Relaxed structures: Fm-3m MgO(100) on Pna21 LiB3O5(100)

9 cells of MgO(100) on 2 of LiB3O5(100), with [02-1] along [01-1]; the film is strained by +1.0% and −4.9% in the plane and +1.2% along its normal. The learned potential PET-MAD placed the film on the substrate, for up to three pairs of terminations. DFT then relaxed up to 6 Å on each side of the interface, with the rest of the substrate held and the rest of the film rigid, and the same atoms of each slab alone.

The interface (60 B, 20 Li, 81 Mg and 181 O atoms), relaxed in r2SCAN+rVV10:
342
Lattice="5.168 7.3279 0 -5.168 7.3279 0 0 0 53.76" pbc="T T F"
O -1.488 8.09 7.341
O 3.68 8.09 7.341
B -1.754 9.387 7.808
B 3.414 9.387 7.808
B -2.199 7.091 7.914
B 2.969 7.091 7.914
O -0.913 3.017 8.031
O -0.913 10.345 8.031
O -1.585 5.865 8.175
O 3.583 5.865 8.175
O -3.106 9.616 8.244
O 2.062 9.616 8.244
O -3.458 7.278 8.432
O 1.71 7.278 8.432
Li -2.413 4.109 8.566
Li 2.755 4.109 8.566
B -3.704 8.568 8.882
B 1.464 8.568 8.882
B -0.749 6.055 9.264
B -0.749 13.383 9.264
O 0.214 5.122 9.574
O 0.214 12.449 9.574
Li -0.104 3.164 9.697
Li -0.104 10.492 9.697
O 0.797 1.462 10.035
O -0.906 7.159 10.012
O 4.262 7.159 10.012
O 0.797 8.789 10.035
B 1.234 5.503 10.442
B 1.234 12.831 10.442
O -2.909 4.605 10.474
O 2.259 4.605 10.474
B 0.185 0.371 10.816
B 0.185 7.699 10.816
O -3.98 6.656 11.154
O 1.188 6.656 11.154
O -1.386 2.988 11.316
O -1.386 10.316 11.316
B -2.313 4.081 11.696
B 2.855 4.081 11.696
O -0.362 0.922 12.045
O -0.362 8.25 12.045
B -1.377 9.168 12.032
B 3.791 9.168 12.032
O -1.558 5.173 12.349
O 3.61 5.173 12.349
O 1.802 3.636 12.605
Li -2.592 6.838 12.626
Li 2.576 6.838 12.626
O 1.802 10.964 12.605
O -2.439 8.795 12.845
O 2.729 8.795 12.845
B -3.341 9.78 13.253
B 1.827 9.78 13.253
B -0.757 4.875 13.412
B -0.757 12.203 13.412
O 0.145 5.861 13.82
O 0.145 13.188 13.82
Li -0.008 0.49 14.039
Li -0.008 7.818 14.039
O -0.782 3.692 14.06
O -0.782 11.02 14.06
O 1.026 2.155 14.316
O 1.026 9.482 14.316
B 1.218 5.494 14.625
O -2.935 6.413 14.621
O 2.232 6.413 14.621
B 1.218 12.822 14.625
B 0.273 3.248 14.973
B 0.273 10.576 14.973
O 1.223 4.335 15.332
O 1.223 11.663 15.332
O -1.361 7.999 15.484
O 3.807 7.999 15.484
B -2.311 6.912 15.843
B 2.857 6.912 15.843
O -0.351 2.749 16.195
B -1.366 9.158 16.191
B 3.802 9.158 16.191
O -0.351 10.077 16.195
O -1.558 5.818 16.5
O 3.61 5.818 16.5
Li -2.592 4.154 16.777
Li 2.576 4.154 16.777
O -3.366 7.356 16.756
O 1.802 7.356 16.756
O -2.439 9.524 16.996
O 2.729 9.524 16.996
B -3.341 8.539 17.404
B 1.827 8.539 17.404
B -0.757 6.116 17.563
B -0.757 13.444 17.563
O 0.145 5.131 17.971
O 0.145 12.459 17.971
Li -0.008 3.174 18.19
O -0.782 7.3 18.211
O 4.386 7.3 18.211
Li -0.008 10.502 18.19
O 1.026 1.509 18.467
O 1.026 8.837 18.467
O -2.935 4.579 18.772
O 2.232 4.579 18.772
B 1.218 5.498 18.776
B 1.218 12.826 18.776
B 0.273 0.416 19.124
B 0.273 7.744 19.124
O -3.945 6.657 19.483
O 1.223 6.657 19.483
O -1.361 2.993 19.635
O -1.361 10.321 19.635
B -2.311 4.08 19.994
B 2.857 4.08 19.994
O -0.351 0.915 20.346
O -0.351 8.243 20.346
B -1.366 9.162 20.341
B 3.802 9.162 20.341
O -1.558 5.173 20.651
O 3.61 5.173 20.651
O 1.802 3.636 20.907
Li -2.592 6.838 20.928
Li 2.576 6.838 20.928
O 1.802 10.964 20.907
O -2.439 8.795 21.147
O 2.729 8.795 21.147
B -3.341 9.78 21.555
B 1.827 9.78 21.555
B -0.757 4.875 21.714
B -0.757 12.203 21.714
O 0.145 5.861 22.122
O 0.145 13.188 22.122
Li -0.008 0.49 22.341
Li -0.008 7.818 22.341
O -0.782 3.692 22.362
O -0.782 11.02 22.362
O 1.026 2.16 22.616
O 1.031 9.49 22.614
B 1.204 5.479 22.938
O -2.914 6.394 22.893
O 2.23 6.382 22.917
B 1.224 12.818 22.922
B 0.258 3.244 23.274
B 0.284 10.584 23.265
O 1.184 4.336 23.667
O 1.213 11.676 23.653
O -1.377 8.024 23.78
O 3.775 7.965 23.826
B -2.372 6.97 24.118
B 2.762 6.928 24.155
O -0.369 2.724 24.488
B 3.788 9.127 24.529
B -1.33 9.166 24.505
O -0.309 10.068 24.489
O 3.386 5.795 24.925
O -1.746 5.934 24.929
O 1.668 7.448 24.949
O -3.498 7.514 24.878
Li 2.469 4.117 25.234
Li -2.543 4.165 25.216
O -2.371 9.542 25.352
O 2.766 9.488 25.398
B -3.352 8.62 25.616
B 1.783 8.543 25.726
B 4.115 6.013 26.03
B -1.024 6.18 26.062
Li 0.29 10.521 26.304
Li 0.113 3.234 26.453
O -0.318 5.086 26.527
O 4.311 7.307 26.485
O -0.373 12.306 26.645
O 0.951 1.477 26.685
O -0.914 7.369 26.7
O 0.975 8.812 26.797
B -4.771 7.558 26.949
O 1.759 4.193 27.036
B 1.002 5.28 27.029
O 1.872 11.629 27.009
B 0.948 12.548 27.161
O 1.297 6.554 27.432
O -3.975 6.577 27.467
B 0.313 7.658 27.474
O 0.09 7.907 28.902
Mg -2.433 4.151 29.22
Mg 1.63 3.363 29.269
O -0.415 3.721 29.381
Mg 2.239 7.346 29.4
Mg -1.906 8.238 29.439
O -2.078 6.189 29.542
O 4.201 7.003 29.503
O -3.87 8.652 29.518
O 2.445 9.41 29.483
Mg 0.466 9.903 29.474
O -1.539 10.255 29.454
O 0.719 11.918 29.47
Mg -1.289 12.294 29.533
Mg -0.705 1.717 29.582
Mg -0.128 5.707 29.568
Mg -4.113 6.612 29.572
O 1.881 5.361 29.652
O -0.702 1.709 31.639
Mg -0.406 3.736 31.61
O -2.411 4.141 31.637
Mg 1.896 5.351 31.645
O -0.119 5.804 31.627
Mg -2.127 6.166 31.608
O -4.133 6.601 31.642
Mg 4.177 6.998 31.627
O 2.14 7.421 31.606
O -1.802 8.215 31.589
Mg -3.843 8.651 31.616
Mg 2.458 9.454 31.586
O 0.446 9.819 31.58
Mg -1.573 10.259 31.591
Mg 0.763 11.88 31.613
O -1.247 12.286 31.646
O 1.596 3.329 31.664
Mg 0.171 7.816 31.772
Mg -0.694 1.71 33.748
Mg 1.606 3.332 33.75
Mg -2.412 4.145 33.744
Mg -4.136 6.591 33.746
O 4.186 6.999 33.749
Mg -1.261 12.285 33.749
O -0.405 3.744 33.758
O 1.892 5.377 33.76
Mg -0.121 5.764 33.771
O -2.123 6.189 33.753
Mg 2.189 7.408 33.764
O 0.168 7.814 33.78
Mg -1.852 8.222 33.763
O -3.848 8.623 33.754
O 2.458 9.438 33.753
Mg 0.458 9.861 33.766
O -1.546 10.248 33.752
O 0.747 11.88 33.751
O -0.69 1.705 35.879
O 1.607 3.334 35.879
Mg -0.403 3.741 35.879
O -2.413 4.148 35.879
Mg 1.894 5.369 35.879
O -0.116 5.776 35.879
Mg -2.126 6.183 35.879
O -4.136 6.591 35.879
Mg 4.191 6.998 35.879
O 2.181 7.405 35.879
Mg 0.171 7.812 35.879
O -1.839 8.219 35.879
Mg -3.849 8.626 35.879
Mg 2.468 9.44 35.879
O 0.458 9.847 35.879
Mg -1.552 10.255 35.879
Mg 0.745 11.883 35.879
O -1.265 12.29 35.879
Mg -0.69 1.705 37.996
Mg 1.607 3.334 37.996
O -0.403 3.741 37.996
Mg -2.413 4.148 37.996
O 1.894 5.369 37.996
Mg -0.116 5.776 37.996
O -2.126 6.183 37.996
Mg -4.136 6.591 37.996
O 4.191 6.998 37.996
Mg 2.181 7.405 37.996
O 0.171 7.812 37.996
Mg -1.839 8.219 37.996
O -3.849 8.626 37.996
O 2.468 9.44 37.996
Mg 0.458 9.847 37.996
O -1.552 10.255 37.996
O 0.745 11.883 37.996
Mg -1.265 12.29 37.996
O -0.69 1.705 40.113
O 1.607 3.334 40.113
Mg -0.403 3.741 40.113
O -2.413 4.148 40.113
Mg 1.894 5.369 40.113
O -0.116 5.776 40.113
Mg -2.126 6.183 40.113
O -4.136 6.591 40.113
Mg 4.191 6.998 40.113
O 2.181 7.405 40.113
Mg 0.171 7.812 40.113
O -1.839 8.219 40.113
Mg -3.849 8.626 40.113
Mg 2.468 9.44 40.113
O 0.458 9.847 40.113
Mg -1.552 10.255 40.113
Mg 0.745 11.883 40.113
O -1.265 12.29 40.113
Mg -0.692 1.704 42.232
Mg 1.605 3.332 42.232
O -0.405 3.74 42.214
Mg -2.415 4.146 42.232
O 1.892 5.368 42.214
Mg -0.118 5.775 42.232
O -2.128 6.182 42.214
Mg -4.137 6.589 42.232
O 4.189 6.996 42.214
Mg 2.179 7.403 42.232
O 0.169 7.811 42.214
Mg -1.84 8.217 42.232
O -3.85 8.625 42.214
O 2.466 9.439 42.214
Mg 0.457 9.846 42.232
O -1.553 10.253 42.214
O 0.743 11.882 42.214
Mg -1.266 12.289 42.232
O -0.693 1.703 44.327
O 1.603 3.331 44.327
Mg -0.406 3.738 44.345
O -2.416 4.146 44.327
Mg 1.891 5.367 44.345
O -0.119 5.774 44.327
Mg -2.129 6.181 44.345
O -4.139 6.588 44.327
Mg 4.188 6.995 44.345
O 2.178 7.402 44.327
Mg 0.168 7.809 44.345
O -1.842 8.216 44.327
Mg -3.851 8.623 44.345
Mg 2.465 9.438 44.345
O 0.455 9.845 44.327
Mg -1.554 10.252 44.345
Mg 0.742 11.88 44.345
O -1.268 12.287 44.327
Mg -0.693 1.702 46.454
Mg 1.603 3.33 46.454
O -0.406 3.737 46.467
Mg -2.416 4.144 46.454
O 1.891 5.366 46.467
Mg -0.119 5.773 46.454
O -2.129 6.18 46.467
Mg -4.139 6.587 46.454
O 4.187 6.994 46.467
Mg 2.178 7.401 46.454
O 0.168 7.808 46.467
Mg -1.842 8.215 46.454
O -3.852 8.623 46.467
O 2.465 9.437 46.467
Mg 0.455 9.844 46.454
O -1.555 10.251 46.467
O 0.742 11.88 46.467
Mg -1.268 12.286 46.454

The strained slab of Fm-3m MgO(100) alone (81 Mg and 81 O atoms), relaxed in r2SCAN+rVV10:
162
Lattice="5.168 7.3279 0 -5.168 7.3279 0 0 0 30.24" pbc="T T F"
Mg -0.676 1.699 6.649
Mg 1.621 3.327 6.649
O -0.389 3.734 6.611
Mg -2.399 4.141 6.649
O 1.908 5.363 6.611
Mg -0.102 5.77 6.649
O -2.112 6.177 6.611
Mg -4.121 6.584 6.649
O 4.205 6.991 6.611
Mg 2.195 7.398 6.649
O 0.185 7.805 6.611
Mg -1.824 8.212 6.649
O -3.834 8.62 6.611
O 2.482 9.434 6.611
Mg 0.472 9.841 6.649
O -1.537 10.248 6.611
O 0.759 11.876 6.611
Mg -1.25 12.284 6.649
O -0.676 1.699 8.76
O 1.621 3.327 8.76
Mg -0.389 3.734 8.753
O -2.399 4.142 8.76
Mg 1.908 5.363 8.753
O -0.102 5.77 8.76
Mg -2.111 6.177 8.753
O -4.121 6.584 8.76
Mg 4.205 6.991 8.753
O 2.195 7.398 8.76
Mg 0.185 7.805 8.753
O -1.824 8.213 8.76
Mg -3.834 8.62 8.753
Mg 2.482 9.434 8.753
O 0.472 9.841 8.76
Mg -1.537 10.248 8.753
Mg 0.76 11.876 8.753
O -1.25 12.284 8.76
Mg -0.676 1.699 10.88
Mg 1.621 3.328 10.88
O -0.389 3.735 10.88
Mg -2.398 4.142 10.88
O 1.908 5.363 10.88
Mg -0.102 5.77 10.88
O -2.111 6.177 10.88
Mg -4.121 6.584 10.88
O 4.205 6.991 10.88
Mg 2.195 7.399 10.88
O 0.186 7.806 10.88
Mg -1.824 8.213 10.88
O -3.834 8.62 10.88
O 2.482 9.434 10.88
Mg 0.473 9.841 10.88
O -1.537 10.248 10.88
O 0.76 11.877 10.88
Mg -1.25 12.284 10.88
O -0.675 1.699 13.003
O 1.621 3.328 13.003
Mg -0.388 3.735 13.003
O -2.398 4.142 13.003
Mg 1.908 5.363 13.003
O -0.101 5.77 13.003
Mg -2.111 6.177 13.003
O -4.121 6.585 13.003
Mg 4.205 6.992 13.003
O 2.196 7.399 13.003
Mg 0.186 7.806 13.003
O -1.824 8.213 13.003
Mg -3.834 8.62 13.003
Mg 2.483 9.434 13.003
O 0.473 9.841 13.003
Mg -1.537 10.249 13.003
Mg 0.76 11.877 13.003
O -1.25 12.284 13.003
Mg -0.675 1.699 15.12
Mg 1.621 3.328 15.12
O -0.388 3.735 15.12
Mg -2.398 4.142 15.12
O 1.908 5.363 15.12
Mg -0.101 5.77 15.12
O -2.111 6.177 15.12
Mg -4.121 6.585 15.12
O 4.205 6.992 15.12
Mg 2.196 7.399 15.12
O 0.186 7.806 15.12
Mg -1.824 8.213 15.12
O -3.834 8.62 15.12
O 2.483 9.434 15.12
Mg 0.473 9.841 15.12
O -1.537 10.249 15.12
O 0.76 11.877 15.12
Mg -1.25 12.284 15.12
O -0.675 1.699 17.237
O 1.621 3.328 17.237
Mg -0.388 3.735 17.237
O -2.398 4.142 17.237
Mg 1.908 5.363 17.237
O -0.101 5.77 17.237
Mg -2.111 6.177 17.237
O -4.121 6.585 17.237
Mg 4.205 6.992 17.237
O 2.196 7.399 17.237
Mg 0.186 7.806 17.237
O -1.824 8.213 17.237
Mg -3.834 8.62 17.237
Mg 2.483 9.434 17.237
O 0.473 9.841 17.237
Mg -1.537 10.249 17.237
Mg 0.76 11.877 17.237
O -1.25 12.284 17.237
O -0.39 3.734 19.338
O 1.907 5.362 19.338
O -2.113 6.176 19.338
O 4.204 6.99 19.338
O 0.184 7.805 19.338
O -3.835 8.619 19.338
O 2.481 9.433 19.338
O -1.538 10.247 19.338
O 0.758 11.876 19.338
Mg -0.677 1.698 19.357
Mg 1.62 3.326 19.357
Mg -2.4 4.14 19.357
Mg -0.103 5.769 19.357
Mg -4.122 6.583 19.357
Mg 2.194 7.397 19.357
Mg -1.825 8.212 19.357
Mg 0.471 9.84 19.357
Mg -1.251 12.283 19.357
O -0.679 1.697 21.452
O 1.618 3.325 21.452
Mg -0.391 3.732 21.47
O -2.401 4.139 21.452
Mg 1.906 5.361 21.47
O -0.104 5.768 21.452
Mg -2.114 6.175 21.47
O -4.124 6.582 21.452
Mg 4.203 6.989 21.47
O 2.192 7.396 21.452
Mg 0.183 7.803 21.47
O -1.827 8.21 21.452
Mg -3.836 8.618 21.47
Mg 2.48 9.432 21.47
O 0.47 9.839 21.452
Mg -1.54 10.246 21.47
Mg 0.757 11.874 21.47
O -1.253 12.281 21.452
Mg -0.679 1.696 23.578
Mg 1.618 3.324 23.578
O -0.392 3.731 23.591
Mg -2.401 4.138 23.578
O 1.905 5.36 23.591
Mg -0.104 5.767 23.578
O -2.114 6.174 23.591
Mg -4.124 6.581 23.578
O 4.202 6.988 23.591
Mg 2.192 7.395 23.578
O 0.183 7.802 23.591
Mg -1.827 8.209 23.578
O -3.837 8.617 23.591
O 2.48 9.431 23.591
Mg 0.47 9.838 23.578
O -1.54 10.245 23.591
O 0.757 11.873 23.591
Mg -1.253 12.28 23.578

The interface (60 B, 20 Li, 81 Mg and 181 O atoms), relaxed in r2SCAN+rVV10:
342
Lattice="5.168 7.3279 0 -5.168 7.3279 0 0 0 56" pbc="T T F"
O -1.378 5.808 6.956
O 3.79 5.808 6.956
Li -2.835 4.88 7.182
Li 2.333 4.88 7.182
B -0.551 6.177 7.862
B -0.551 13.505 7.862
O 0.746 5.587 8.037
O 0.746 12.915 8.037
O -0.819 7.164 8.869
O 4.349 7.164 8.869
B -3.785 5.574 9.249
B 1.383 5.574 9.249
O -2.861 4.622 9.423
O 2.307 4.622 9.423
B -0.059 7.316 9.967
B 5.109 7.316 9.967
O -4.083 6.553 10.202
O 1.085 6.553 10.202
O -1.371 3.004 10.316
O -1.372 10.332 10.316
B -2.294 4.096 10.645
B 2.874 4.096 10.645
O -0.398 0.892 10.949
O -0.398 8.22 10.949
B -1.438 9.162 10.929
B 3.73 9.162 10.929
O -1.539 5.192 11.329
O 3.629 5.192 11.329
O 1.815 3.664 11.572
O 1.815 10.992 11.572
Li -2.706 6.777 11.655
Li 2.462 6.777 11.655
O -2.514 8.769 11.723
O 2.654 8.769 11.723
B -3.362 9.795 12.181
B 1.806 9.795 12.181
B -0.747 4.878 12.387
B -0.747 12.206 12.387
O 0.15 5.87 12.802
O 0.15 13.198 12.802
Li -0.004 0.508 13.043
O -0.778 3.704 13.044
Li -0.004 7.836 13.043
O -0.778 11.032 13.044
O 1.022 2.164 13.262
O 1.022 9.492 13.262
B 1.218 5.494 13.599
O -2.935 6.413 13.595
O 2.232 6.413 13.595
B 1.218 12.822 13.599
B 0.273 3.248 13.946
B 0.273 10.576 13.946
O 1.223 4.335 14.305
O 1.223 11.663 14.305
O -1.361 7.999 14.458
O 3.807 7.999 14.458
B -2.311 6.912 14.816
B 2.857 6.912 14.816
O -0.351 2.749 15.168
B -1.366 9.158 15.164
B 3.802 9.158 15.164
O -0.351 10.077 15.168
O -1.558 5.818 15.473
O 3.61 5.818 15.473
O -3.366 7.356 15.729
O 1.802 7.356 15.729
Li -2.592 4.154 15.751
Li 2.576 4.154 15.751
O -2.439 9.524 15.969
O 2.729 9.524 15.969
B -3.341 8.539 16.378
B 1.827 8.539 16.378
B -0.757 6.116 16.536
B -0.757 13.444 16.536
O 0.145 5.131 16.945
O 0.145 12.459 16.945
Li -0.008 3.174 17.163
O -0.782 7.3 17.184
O 4.386 7.3 17.184
Li -0.008 10.502 17.163
O 1.026 1.509 17.44
O 1.026 8.837 17.44
O -2.935 4.579 17.746
O 2.232 4.579 17.746
B 1.218 5.498 17.75
B 1.218 12.826 17.75
B 0.273 0.416 18.097
B 0.273 7.744 18.097
O -3.945 6.657 18.456
O 1.223 6.657 18.456
O -1.361 2.993 18.609
O -1.361 10.321 18.609
B -2.311 4.08 18.968
B 2.857 4.08 18.968
O -0.351 0.915 19.319
O -0.351 8.243 19.319
B -1.366 9.162 19.315
B 3.802 9.162 19.315
O -1.558 5.173 19.624
O 3.61 5.173 19.624
O 1.802 3.636 19.881
Li -2.592 6.838 19.902
Li 2.576 6.838 19.902
O 1.802 10.964 19.881
O -2.439 8.795 20.12
O 2.729 8.795 20.12
B -3.341 9.78 20.529
B 1.827 9.78 20.529
B -0.757 4.875 20.687
B -0.757 12.203 20.687
O 0.145 5.861 21.096
O 0.145 13.188 21.096
Li -0.008 0.49 21.314
O -0.782 3.692 21.335
Li -0.008 7.818 21.314
O -0.782 11.02 21.335
O 1.026 2.155 21.591
O 1.026 9.482 21.591
B 1.218 5.494 21.901
O -2.935 6.413 21.897
O 2.232 6.413 21.897
B 1.218 12.822 21.901
B 0.273 3.248 22.248
B 0.273 10.576 22.248
O 1.223 4.335 22.607
O 1.223 11.663 22.607
O -1.361 7.999 22.76
O 3.807 7.999 22.76
B -2.311 6.912 23.119
B 2.857 6.912 23.119
O -0.351 2.749 23.47
B -1.366 9.158 23.466
B 3.802 9.158 23.466
O -0.351 10.077 23.47
O -1.526 5.829 23.78
O 3.601 5.817 23.792
Li -2.558 4.182 23.99
Li 2.598 4.154 23.997
O -3.358 7.352 24.038
O 1.805 7.366 24.02
O -2.436 9.521 24.274
O 2.733 9.535 24.264
B -3.349 8.537 24.688
B 1.843 8.537 24.686
B -0.728 6.11 24.859
B -0.78 13.45 24.87
O 0.146 5.086 25.292
O 0.097 12.448 25.326
Li -0.106 3.13 25.423
O -0.734 7.292 25.498
O 4.36 7.328 25.46
Li -0.093 10.44 25.452
O 1.001 1.534 25.73
O 1.068 8.833 25.763
O -2.889 4.701 26.028
O 2.265 4.518 26.103
B 1.22 5.463 26.103
B 1.17 12.9 26.096
B 0.212 0.45 26.42
B 0.329 7.709 26.432
O 1.275 6.628 26.735
O -4.012 6.714 26.769
O -1.493 2.989 26.861
O -1.435 10.146 26.896
B -2.598 3.809 27.027
B -2.595 10.901 27.062
O -0.433 0.969 27.608
O -0.228 8.191 27.672
B -1.34 1.933 27.777
B -1.208 9.104 27.826
O 1.743 3.392 28.106
O 1.748 11.056 28.092
O -2.003 8.98 28.916
O 3.042 9.244 28.916
B -3.224 9.67 29.05
B 1.826 10.009 29.036
O 0.855 9.739 29.846
O 1.052 2.034 29.937
Li 0.134 8.076 29.903
Li -0.562 1.284 30.072
O 0.467 7.807 31.871
Mg -3.771 9.11 31.944
Mg 0.26 9.955 31.89
O -0.691 1.313 31.973
Mg -3.223 5.018 32.145
O -1.22 5.426 32.09
Mg 0.791 5.8 32.148
O 2.796 6.239 32.093
O -3.529 7.042 32.115
Mg 2.481 8.271 32.136
O -1.757 9.498 32.081
O -0.064 11.951 32.103
Mg -0.912 3.409 32.163
O 1.085 3.818 32.167
Mg -1.547 7.45 32.167
O 2.273 10.323 32.158
Mg -2.072 11.525 32.151
Mg -0.355 13.937 32.183
Mg -0.633 1.352 34.231
O -0.924 3.377 34.247
Mg 1.091 3.78 34.235
Mg -1.216 5.418 34.249
O 0.79 5.85 34.239
Mg 2.801 6.23 34.246
Mg -3.516 7.064 34.231
O -1.491 7.458 34.23
O 2.508 8.261 34.215
O -3.803 9.08 34.224
Mg -1.782 9.499 34.196
O 0.226 9.883 34.227
Mg 2.221 10.307 34.227
O -2.069 11.533 34.25
Mg -0.059 11.912 34.229
O -0.361 13.975 34.244
O -3.223 5.022 34.253
Mg 0.499 7.879 34.251
O -0.641 1.347 36.357
Mg -0.926 3.382 36.362
O 1.084 3.794 36.36
Mg -3.223 5.014 36.361
O -1.211 5.421 36.361
Mg 0.797 5.828 36.364
O 2.806 6.236 36.361
O -3.508 7.051 36.36
Mg -1.501 7.46 36.363
O 0.511 7.863 36.363
Mg 2.52 8.271 36.364
Mg -3.794 9.085 36.353
O -1.787 9.49 36.357
Mg 0.221 9.898 36.357
O 2.233 10.302 36.36
Mg -2.071 11.523 36.361
O -0.063 11.933 36.361
Mg -0.35 13.967 36.362
Mg -0.636 1.348 38.484
O -0.923 3.384 38.484
Mg 1.086 3.791 38.484
O -3.22 5.012 38.484
Mg -1.21 5.42 38.484
O 0.799 5.827 38.484
Mg 2.809 6.234 38.484
Mg -3.507 7.048 38.484
O -1.497 7.455 38.484
Mg 0.512 7.862 38.484
O 2.522 8.269 38.484
O -3.794 9.083 38.484
Mg -1.785 9.491 38.484
O 0.225 9.898 38.484
Mg 2.235 10.305 38.484
O -2.072 11.526 38.484
Mg -0.062 11.933 38.484
O -0.349 13.969 38.484
O -0.636 1.348 40.602
Mg -0.923 3.384 40.602
O 1.086 3.791 40.602
Mg -3.22 5.012 40.602
O -1.21 5.42 40.602
Mg 0.799 5.827 40.602
O 2.809 6.234 40.602
O -3.507 7.048 40.602
Mg -1.497 7.455 40.602
O 0.512 7.862 40.602
Mg 2.522 8.269 40.602
Mg -3.794 9.083 40.602
O -1.785 9.491 40.602
Mg 0.225 9.898 40.602
O 2.235 10.305 40.602
Mg -2.072 11.526 40.602
O -0.062 11.933 40.602
Mg -0.349 13.969 40.602
Mg -0.636 1.348 42.719
O -0.923 3.384 42.719
Mg 1.086 3.791 42.719
O -3.22 5.012 42.719
Mg -1.21 5.42 42.719
O 0.799 5.827 42.719
Mg 2.809 6.234 42.719
Mg -3.507 7.048 42.719
O -1.497 7.455 42.719
Mg 0.512 7.862 42.719
O 2.522 8.269 42.719
O -3.794 9.083 42.719
Mg -1.785 9.491 42.719
O 0.225 9.898 42.719
Mg 2.235 10.305 42.719
O -2.072 11.526 42.719
Mg -0.062 11.933 42.719
O -0.349 13.969 42.719
O -0.634 1.347 44.82
Mg -0.922 3.383 44.838
O 1.088 3.79 44.82
Mg -3.219 5.011 44.838
O -1.209 5.418 44.82
Mg 0.801 5.825 44.838
O 2.811 6.232 44.82
O -3.505 7.047 44.82
Mg -1.496 7.454 44.838
O 0.514 7.861 44.82
Mg 2.524 8.268 44.838
Mg -3.793 9.082 44.838
O -1.783 9.489 44.82
Mg 0.227 9.896 44.838
O 2.237 10.303 44.82
Mg -2.07 11.525 44.838
O -0.06 11.932 44.82
Mg -0.347 13.967 44.838
O -0.92 3.381 46.933
O -3.217 5.01 46.933
O 0.802 5.824 46.933
O -1.494 7.452 46.933
O 2.525 8.267 46.933
O -3.791 9.081 46.933
O 0.228 9.895 46.933
O -2.069 11.524 46.933
O -0.346 13.966 46.933
Mg -0.633 1.346 46.951
Mg 1.089 3.789 46.951
Mg -1.208 5.417 46.951
Mg 2.812 6.231 46.951
Mg -3.504 7.045 46.951
Mg 0.515 7.86 46.951
Mg -1.782 9.488 46.951
Mg 2.238 10.302 46.951
Mg -0.059 11.931 46.951
O -0.633 1.345 49.073
Mg -0.92 3.38 49.059
O 1.09 3.788 49.073
Mg -3.217 5.009 49.059
O -1.207 5.416 49.073
Mg 0.802 5.823 49.059
O 2.812 6.23 49.073
O -3.504 7.045 49.073
Mg -1.494 7.451 49.059
O 0.515 7.859 49.073
Mg 2.525 8.265 49.059
Mg -3.791 9.08 49.059
O -1.782 9.487 49.073
Mg 0.228 9.894 49.059
O 2.238 10.301 49.073
Mg -2.069 11.522 49.059
O -0.059 11.93 49.073
Mg -0.346 13.965 49.059
